Relaxed surfaces of Th2Ir5FeB2 (P4/mbm)

Miller indices refer to the conventional cell with roughly a = 9.6 Å, c = 3.3 Å. A slab's termination, or an adsorbate's site, needn't be the most stable one. Unless it was free, the lattice is the bulk crystal's, which may come from another functional.

A (201) slab (16 B, 8 Fe, 40 Ir and 16 Th atoms), relaxed in r2SCAN with the first 30 atoms held:
80
Lattice="9.5051 0 0 0 11.7317 0 0 0 26.7627" pbc="T T F"
Th 6.455 2.651 11.593
Ir 7.408 5.567 11.606
Th 7.803 8.517 11.593
Ir 6.85 11.433 11.606
Ir 4.753 5.038 11.989
Ir 0 10.904 11.989
Th 1.702 1.559 12.384
Ir 2.098 4.509 12.371
Th 3.05 7.425 12.384
Ir 2.655 10.375 12.371
B 8.376 1.095 12.719
B 5.882 6.961 12.719
Ir 8.852 3.339 13.218
Ir 5.406 9.205 13.218
Fe 4.753 0.18 13.381
Fe 0 6.046 13.381
Ir 4.099 2.887 13.545
Ir 0.653 8.753 13.545
B 3.623 5.131 14.043
B 1.13 10.997 14.043
Ir 6.85 1.717 14.391
Th 6.455 4.667 14.379
Ir 7.408 7.583 14.391
Th 7.803 10.533 14.379
Ir 0 1.188 14.774
Ir 4.753 7.054 14.774
Ir 2.655 0.658 15.157
Th 1.702 3.575 15.169
Ir 2.098 6.524 15.157
Th 3.05 9.44 15.169
Fe 4.672 8.744 8.419
Th 6.659 0.997 8.457
Th 7.639 6.796 8.453
Ir 0.376 5.325 8.573
Ir 4.418 11.265 8.587
B 3.752 1.513 8.762
B 0.937 7.321 8.772
Ir 7.478 3.909 9.212
Ir 6.805 9.82 9.208
Th 3.037 5.47 9.27
Th 1.746 11.341 9.302
Ir 4.793 3.242 9.432
Ir 9.459 9.097 9.459
Ir 2.585 8.368 9.708
Ir 2.121 2.563 9.775
B 5.939 5.115 9.96
B 8.377 11.042 9.963
Ir 5.397 7.174 10.338
Ir 8.884 1.379 10.45
Fe 0.015 4.088 10.759
Fe 4.747 10.051 10.802
Ir 4.171 0.941 10.931
Ir 0.572 6.732 10.918
B 3.582 3.255 11.272
B 1.15 9.119 11.294
B 8.334 2.971 15.491
B 5.903 8.839 15.469
Ir 8.924 5.285 15.832
Ir 5.325 11.226 15.845
Fe 4.768 2.138 16.004
Fe 9.499 7.907 15.96
Ir 4.131 4.847 16.313
Ir 0.644 10.784 16.425
B 1.186 1.112 16.802
B 3.624 6.915 16.8
Ir 6.874 3.664 16.988
Ir 7.338 9.589 17.055
Ir 0.041 2.985 17.331
Ir 4.706 8.861 17.304
Th 7.79 0.756 17.493
Th 6.498 6.617 17.461
Ir 2.725 2.317 17.551
Ir 2.053 8.138 17.555
B 8.505 4.714 18.001
B 5.69 10.638 17.99
Ir 5.129 0.902 18.19
Ir 9.169 6.694 18.175
Th 1.906 5.23 18.306
Fe 9.425 9.214 18.344
Th 2.886 11.163 18.309

A (201) slab (16 B, 8 Fe, 40 Ir and 16 Th atoms), relaxed in r2SCAN with the first 32 atoms held:
80
Lattice="9.5051 0 0 0 11.7317 0 0 0 26.5994" pbc="T T F"
B 3.623 3.115 11.258
B 1.13 8.981 11.258
Th 6.455 2.651 11.593
Ir 7.408 5.567 11.606
Th 7.803 8.517 11.593
Ir 6.85 11.433 11.606
Ir 4.753 5.038 11.989
Ir 0 10.904 11.989
Th 1.702 1.559 12.384
Ir 2.098 4.509 12.371
Th 3.05 7.425 12.384
Ir 2.655 10.375 12.371
B 8.376 1.095 12.719
B 5.882 6.961 12.719
Ir 8.852 3.339 13.218
Ir 5.406 9.205 13.218
Fe 4.753 0.18 13.381
Fe 0 6.046 13.381
Ir 4.099 2.887 13.545
Ir 0.653 8.753 13.545
B 3.623 5.131 14.043
B 1.13 10.997 14.043
Ir 6.85 1.717 14.391
Th 6.455 4.667 14.379
Ir 7.408 7.583 14.391
Th 7.803 10.533 14.379
Ir 0 1.188 14.774
Ir 4.753 7.054 14.774
Ir 2.655 0.658 15.157
Th 1.702 3.575 15.169
Ir 2.098 6.524 15.157
Th 3.05 9.44 15.169
Th 6.641 0.924 8.429
Fe 0.081 2.828 8.378
Th 7.617 6.79 8.429
Fe 4.672 8.694 8.379
Ir 0.346 5.328 8.583
Ir 4.407 11.194 8.583
B 3.786 1.454 8.74
B 0.966 7.319 8.74
Ir 7.457 3.895 9.202
Ir 6.801 9.761 9.202
Th 3.008 5.421 9.299
Th 1.745 11.287 9.299
Ir 4.808 3.207 9.421
Ir 9.45 9.073 9.421
Ir 2.157 2.475 9.674
Ir 2.596 8.34 9.674
B 5.901 5.131 9.967
B 8.357 10.997 9.967
Ir 8.871 1.317 10.356
Ir 5.386 7.183 10.356
Fe 0.004 4.155 10.805
Fe 4.748 10.021 10.806
Ir 4.179 0.912 10.926
Ir 0.574 6.778 10.926
B 8.33 2.972 15.493
B 5.928 8.837 15.493
Ir 8.937 5.352 15.845
Ir 5.321 11.218 15.845
Fe 4.77 2.146 16.026
Fe 9.488 8.012 16.026
Ir 4.129 4.859 16.332
Ir 0.624 10.725 16.331
B 1.153 1.071 16.804
B 3.599 6.937 16.804
Ir 6.882 3.688 16.976
Ir 7.375 9.554 16.976
Ir 0.034 2.984 17.311
Ir 4.719 8.85 17.311
Th 7.762 0.746 17.46
Ir 2.711 2.247 17.544
Th 6.496 6.612 17.46
Ir 2.041 8.113 17.545
B 8.556 4.741 17.995
B 5.701 10.607 17.995
Ir 5.083 0.842 18.194
Ir 9.175 6.708 18.194
Th 1.915 5.228 18.29
Th 2.837 11.094 18.29
